Relaxed crystal structures

Cs2RbInO3 (C2/m), relaxed in r2SCAN+rVV10:
{"group": "C2/m", "cell": {"a": 7.577, "b": 12.21, "c": 7.273, "beta": 101.84}, "sites": [["Cs", "4g", 0, 0.1947, 0], ["Cs", "4h", 0, 0.2682, 0.5], ["Rb", "4i", 0.3686, 0, 0.1439], ["In", "4i", 0.172, 0, 0.6531], ["O", "4i", 0.1108, 0, 0.3546], ["O", "8j", 0.1991, 0.3646, 0.2218]]}

Rb3AlO3 (C2/m), relaxed in r2SCAN+rVV10:
{"group": "C2/m", "cell": {"a": 7.247, "b": 11.292, "c": 6.717, "beta": 104.37}, "sites": [["Rb", "4g", 0, 0.1958, 0], ["Rb", "4h", 0, 0.2693, 0.5], ["Rb", "4i", 0.37, 0, 0.1527], ["Al", "4i", 0.1574, 0, 0.6456], ["O", "4i", 0.0972, 0, 0.3642], ["O", "8j", 0.2247, 0.3724, 0.2383]]}

RbBe2CN3 (Cmcm), relaxed in r2SCAN+rVV10:
{"group": "Cmcm", "cell": {"a": 7.982, "b": 4.581, "c": 10.9}, "sites": [["Rb", "4a", 0, 0, 0], ["C", "4c", 0, 0.2721, 0.25], ["N", "4c", 0, 0.5699, 0.25], ["N", "8g", 0.1478, 0.1214, 0.25], ["Be", "8g", 0.1682, 0.7684, 0.25]]}

RbBe2CN3 (C2), relaxed in r2SCAN+rVV10:
{"group": "C2", "cell": {"a": 7.939, "b": 4.6, "c": 5.823, "beta": 110.77}, "sites": [["Rb", "2b", 0, 0.136, 0.5], ["C", "2a", 0, 0.0245, 0], ["N", "2a", 0, 0.3214, 0], ["N", "4c", 0.1517, 0.8768, 0.0104], ["Be", "4c", 0.1656, 0.5262, -0.0009]]}

RbBe2CN3 (Amm2), relaxed in r2SCAN+rVV10:
{"group": "Amm2", "cell": {"a": 5.44, "b": 7.982, "c": 4.581}, "sites": [["Rb", "2a", 0, 0, 0], ["C", "2b", 0.5, 0, 0.2789], ["N", "2b", 0.5, 0, 0.5767], ["N", "4e", 0.5, 0.1478, 0.1281], ["Be", "4e", 0.5, 0.1682, 0.7751]]}

RbBe3O2N (Amm2), relaxed in r2SCAN+rVV10:
{"group": "Amm2", "cell": {"a": 5.356, "b": 8.197, "c": 4.728}, "sites": [["Rb", "2a", 0, 0, 0], ["N", "2b", 0.5, 0, 0.3612], ["Be", "2b", 0.5, 0, 0.6911], ["Be", "4e", 0.5, 0.1685, 0.2022], ["O", "4e", 0.5, 0.1649, 0.8666]]}

RbBe2CN3 (Pmma), relaxed in r2SCAN+rVV10:
{"group": "Pmma", "cell": {"a": 8.101, "b": 5.056, "c": 4.698}, "sites": [["Rb", "2d", 0, 0.5, 0.5], ["C", "2e", 0.25, 0, 0.3306], ["N", "2e", 0.25, 0, 0.624], ["N", "4i", 0.107, 0, 0.1826], ["Be", "4i", 0.0929, 0, 0.8354]]}

RbBe2CN3 (C2/c), relaxed in r2SCAN+rVV10:
{"group": "C2/c", "cell": {"a": 7.938, "b": 4.6, "c": 11.664, "beta": 110.91}, "sites": [["Rb", "4a", 0, 0, 0], ["C", "4e", 0, 0.8859, 0.25], ["N", "4e", 0, 0.1829, 0.25], ["N", "8f", 0.1517, 0.7383, 0.2551], ["Be", "8f", 0.1656, 0.3877, 0.2495]]}
